Relaxed surfaces of LiSc6RhBr12 (R-3)

Miller indices refer to the conventional cell with roughly a = 13.9 Å, c = 9.7 Å. A slab's termination, or an adsorbate's site, needn't be the most stable one. Unless it was free, the lattice is the bulk crystal's, which may come from another functional.

A (11-20) slab (48 Br, 4 Li, 4 Rh and 24 Sc atoms), relaxed in r2SCAN:
80
Lattice="8.7579 0 0 1.7256 17.716 0 0 0 29.339" pbc="T T F"
Br 8.721 8.512 7.529
Br 5.205 17.37 7.529
Br 6.938 1.017 8.489
Br 3.421 9.875 8.489
Br 2.56 6.151 9.047
Br 7.802 15.009 9.047
Sc 4.432 1.473 9.267
Sc 9.674 10.331 9.267
Br 1.869 2.381 9.597
Br 7.11 11.239 9.597
Sc 8.867 7.087 9.766
Sc 5.351 15.945 9.766
Br 6.129 7.534 10.159
Br 2.612 16.392 10.159
Br 5.232 3.699 10.595
Sc 3.388 8.235 10.612
Br 1.716 12.557 10.595
Sc 8.63 17.093 10.612
Li 2.648 4.447 11.145
Li 7.89 13.305 11.145
Rh 4.412 0.018 11.246
Rh 0.896 8.876 11.246
Sc 1.913 0.69 11.734
Br 8.798 5.183 11.656
Sc 7.155 9.548 11.734
Br 5.282 14.041 11.656
Br 7.952 1.327 12.216
Br 4.436 10.185 12.216
Sc 5.215 1.918 12.66
Br 3.462 6.496 12.723
Sc 1.699 10.776 12.66
Br 8.704 15.354 12.723
Sc 0.909 7.291 13.174
Sc 6.15 16.149 13.174
Br 2.684 2.737 13.28
Br 7.926 11.595 13.28
Br 7.079 7.811 13.926
Br 3.563 16.669 13.926
Br 6.111 4.026 14.403
Br 2.595 12.884 14.403
Br 5.306 0.423 14.937
Br 1.79 9.281 14.937
Br 0.822 5.496 15.413
Br 6.064 14.354 15.413
Br 8.733 1.712 16.059
Br 5.217 10.57 16.059
Sc 6.992 6.016 16.165
Sc 3.476 14.874 16.165
Br 4.439 6.811 16.616
Br 9.681 15.669 16.616
Sc 6.202 2.53 16.679
Sc 2.686 11.388 16.679
Br 3.465 3.121 17.123
Br 8.707 11.979 17.123
Sc 0.746 3.758 17.605
Sc 5.988 12.616 17.605
Br 7.861 8.123 17.683
Br 4.345 16.981 17.683
Rh 7.005 4.431 18.093
Rh 3.489 13.289 18.093
Li 0.011 0.001 18.194
Li 5.253 8.859 18.194
Br 6.185 0.749 18.744
Sc 4.513 5.071 18.727
Br 2.669 9.607 18.744
Sc 9.755 13.929 18.727
Br 1.772 5.773 19.18
Br 7.014 14.631 19.18
Sc 7.792 6.219 19.573
Sc 4.275 15.077 19.573
Br 0.791 2.068 19.742
Br 6.032 10.926 19.742
Sc 6.985 2.976 20.072
Sc 3.469 11.834 20.072
Br 5.341 7.155 20.292
Br 1.825 16.013 20.292
Br 4.48 3.431 20.85
Br 9.721 12.289 20.85
Br 7.938 4.795 21.81
Br 4.422 13.653 21.81

A (11-20) slab with CO added as an adsorbate (48 Br, 1 C, 4 Li, 1 O, 4 Rh and 24 Sc atoms), relaxed in r2SCAN with the first 62 atoms held:
82
Lattice="8.7579 0 0 1.7256 17.716 0 0 0 29.339" pbc="T T F"
Br 8.721 8.512 6.279
Br 5.205 17.37 6.279
Br 6.938 1.017 7.239
Br 3.421 9.875 7.239
Br 2.56 6.151 7.797
Br 7.802 15.009 7.797
Sc 4.432 1.473 8.017
Sc 9.674 10.331 8.017
Br 1.869 2.381 8.347
Br 7.11 11.239 8.347
Sc 8.867 7.087 8.516
Sc 5.351 15.945 8.516
Br 6.129 7.534 8.909
Br 2.612 16.392 8.909
Br 5.232 3.699 9.345
Br 1.716 12.557 9.345
Sc 3.388 8.235 9.362
Sc 8.63 17.093 9.362
Li 2.648 4.447 9.895
Li 7.89 13.305 9.895
Rh 4.412 0.018 9.996
Rh 0.896 8.876 9.996
Br 8.798 5.183 10.406
Br 5.282 14.041 10.406
Sc 1.913 0.69 10.484
Sc 7.155 9.548 10.484
Br 7.952 1.327 10.966
Br 4.436 10.185 10.966
Sc 5.215 1.918 11.41
Sc 1.699 10.776 11.41
Br 3.462 6.496 11.473
Br 8.704 15.354 11.473
Sc 0.909 7.291 11.924
Sc 6.15 16.149 11.924
Br 2.684 2.737 12.03
Br 7.926 11.595 12.03
Br 7.079 7.811 12.676
Br 3.563 16.669 12.676
Br 6.111 4.026 13.153
Br 2.595 12.884 13.153
Br 5.306 0.423 13.687
Br 1.79 9.281 13.687
Br 0.822 5.496 14.163
Br 6.064 14.354 14.163
Br 8.733 1.712 14.809
Br 5.217 10.57 14.809
Sc 6.992 6.016 14.915
Sc 3.476 14.874 14.915
Sc 6.202 2.53 15.429
Br 4.439 6.811 15.366
Sc 2.686 11.388 15.429
Br 9.681 15.669 15.366
Br 3.465 3.121 15.873
Br 8.707 11.979 15.873
Sc 0.746 3.758 16.355
Br 7.861 8.123 16.433
Sc 5.988 12.616 16.355
Br 4.345 16.981 16.433
Rh 7.005 4.431 16.843
Rh 3.489 13.289 16.843
Li 0.011 0.001 16.944
Li 5.253 8.859 16.944
Br 6.186 0.745 17.488
Sc 4.516 5.066 17.476
Br 2.662 9.608 17.499
Sc 9.755 13.932 17.475
Br 1.789 5.747 17.921
Br 7.014 14.628 17.929
Sc 4.272 15.08 18.323
Sc 7.803 6.253 18.371
Br 0.791 2.061 18.487
Br 6.032 10.921 18.496
Sc 6.988 2.974 18.816
Sc 3.469 11.837 18.823
Br 5.298 7.146 19.045
Br 1.823 16.015 19.044
Br 4.479 3.414 19.592
Br 9.72 12.293 19.599
C 8.635 7.99 19.837
Br 7.927 4.743 20.586
O 9.012 8.762 20.564
Br 4.421 13.654 20.561

A (11-20) slab with CO added as an adsorbate (48 Br, 1 C, 4 Li, 1 O, 4 Rh and 24 Sc atoms), relaxed in r2SCAN with the first 62 atoms held:
82
Lattice="8.7579 0 0 1.7256 17.716 0 0 0 29.339" pbc="T T F"
Br 8.721 8.512 6.279
Br 5.205 17.37 6.279
Br 6.938 1.017 7.239
Br 3.421 9.875 7.239
Br 2.56 6.151 7.797
Br 7.802 15.009 7.797
Sc 4.432 1.473 8.017
Sc 9.674 10.331 8.017
Br 1.869 2.381 8.347
Br 7.11 11.239 8.347
Sc 8.867 7.087 8.516
Sc 5.351 15.945 8.516
Br 6.129 7.534 8.909
Br 2.612 16.392 8.909
Br 5.232 3.699 9.345
Br 1.716 12.557 9.345
Sc 3.388 8.235 9.362
Sc 8.63 17.093 9.362
Li 2.648 4.447 9.895
Li 7.89 13.305 9.895
Rh 4.412 0.018 9.996
Rh 0.896 8.876 9.996
Br 8.798 5.183 10.406
Br 5.282 14.041 10.406
Sc 1.913 0.69 10.484
Sc 7.155 9.548 10.484
Br 7.952 1.327 10.966
Br 4.436 10.185 10.966
Sc 5.215 1.918 11.41
Sc 1.699 10.776 11.41
Br 3.462 6.496 11.473
Br 8.704 15.354 11.473
Sc 0.909 7.291 11.924
Sc 6.15 16.149 11.924
Br 2.684 2.737 12.03
Br 7.926 11.595 12.03
Br 7.079 7.811 12.676
Br 3.563 16.669 12.676
Br 6.111 4.026 13.153
Br 2.595 12.884 13.153
Br 5.306 0.423 13.687
Br 1.79 9.281 13.687
Br 0.822 5.496 14.163
Br 6.064 14.354 14.163
Br 8.733 1.712 14.809
Br 5.217 10.57 14.809
Sc 6.992 6.016 14.915
Sc 3.476 14.874 14.915
Sc 6.202 2.53 15.429
Br 4.439 6.811 15.366
Sc 2.686 11.388 15.429
Br 9.681 15.669 15.366
Br 3.465 3.121 15.873
Br 8.707 11.979 15.873
Sc 0.746 3.758 16.355
Br 7.861 8.123 16.433
Sc 5.988 12.616 16.355
Br 4.345 16.981 16.433
Rh 7.005 4.431 16.843
Rh 3.489 13.289 16.843
Li 0.011 0.001 16.944
Li 5.253 8.859 16.944
Br 6.184 0.752 17.496
Sc 4.514 5.072 17.475
Br 2.663 9.599 17.469
Sc 9.757 13.931 17.476
Br 1.772 5.773 17.929
Br 7.013 14.636 17.919
Sc 7.79 6.222 18.321
Sc 4.272 15.073 18.321
Br 0.79 2.071 18.494
Br 6.062 10.929 18.473
Sc 6.985 2.978 18.823
Sc 3.478 11.805 18.862
Br 5.338 7.163 19.046
Br 1.825 16.019 19.042
Br 4.479 3.435 19.601
Br 9.695 12.315 19.595
Br 7.936 4.801 20.561
Br 4.435 13.682 20.569
C 3.505 10.346 20.81
O 3.514 9.706 21.735

A (11-20) slab with CO added as an adsorbate (48 Br, 1 C, 4 Li, 1 O, 4 Rh and 24 Sc atoms), relaxed in r2SCAN with the first 62 atoms held:
82
Lattice="8.7579 0 0 1.7256 17.716 0 0 0 29.339" pbc="T T F"
Br 8.721 8.512 6.279
Br 5.205 17.37 6.279
Br 6.938 1.017 7.239
Br 3.421 9.875 7.239
Br 2.56 6.151 7.797
Br 7.802 15.009 7.797
Sc 4.432 1.473 8.017
Sc 9.674 10.331 8.017
Br 1.869 2.381 8.347
Br 7.11 11.239 8.347
Sc 8.867 7.087 8.516
Sc 5.351 15.945 8.516
Br 6.129 7.534 8.909
Br 2.612 16.392 8.909
Br 5.232 3.699 9.345
Br 1.716 12.557 9.345
Sc 3.388 8.235 9.362
Sc 8.63 17.093 9.362
Li 2.648 4.447 9.895
Li 7.89 13.305 9.895
Rh 4.412 0.018 9.996
Rh 0.896 8.876 9.996
Br 8.798 5.183 10.406
Br 5.282 14.041 10.406
Sc 1.913 0.69 10.484
Sc 7.155 9.548 10.484
Br 7.952 1.327 10.966
Br 4.436 10.185 10.966
Sc 5.215 1.918 11.41
Sc 1.699 10.776 11.41
Br 3.462 6.496 11.473
Br 8.704 15.354 11.473
Sc 0.909 7.291 11.924
Sc 6.15 16.149 11.924
Br 2.684 2.737 12.03
Br 7.926 11.595 12.03
Br 7.079 7.811 12.676
Br 3.563 16.669 12.676
Br 6.111 4.026 13.153
Br 2.595 12.884 13.153
Br 5.306 0.423 13.687
Br 1.79 9.281 13.687
Br 0.822 5.496 14.163
Br 6.064 14.354 14.163
Br 8.733 1.712 14.809
Br 5.217 10.57 14.809
Sc 6.992 6.016 14.915
Sc 3.476 14.874 14.915
Sc 6.202 2.53 15.429
Br 4.439 6.811 15.366
Sc 2.686 11.388 15.429
Br 9.681 15.669 15.366
Br 3.465 3.121 15.873
Br 8.707 11.979 15.873
Sc 0.746 3.758 16.355
Br 7.861 8.123 16.433
Sc 5.988 12.616 16.355
Br 4.345 16.981 16.433
Rh 7.005 4.431 16.843
Rh 3.489 13.289 16.843
Li 0.011 0.001 16.944
Li 5.253 8.859 16.944
Br 6.182 0.746 17.478
Sc 4.517 5.072 17.476
Br 2.668 9.611 17.497
Sc 9.756 13.929 17.474
Br 1.772 5.777 17.921
Br 7.015 14.632 17.929
Sc 7.789 6.218 18.32
Sc 4.275 15.079 18.32
Br 0.808 2.071 18.479
Br 6.032 10.93 18.495
Sc 6.989 2.961 18.846
Sc 3.47 11.836 18.823
Br 5.341 7.161 19.042
Br 1.823 16.02 19.048
Br 4.465 3.446 19.597
Br 9.722 12.294 19.602
Br 7.946 4.817 20.563
Br 4.422 13.66 20.562
O 7.053 1.419 20.811
C 7.131 0.726 21.702
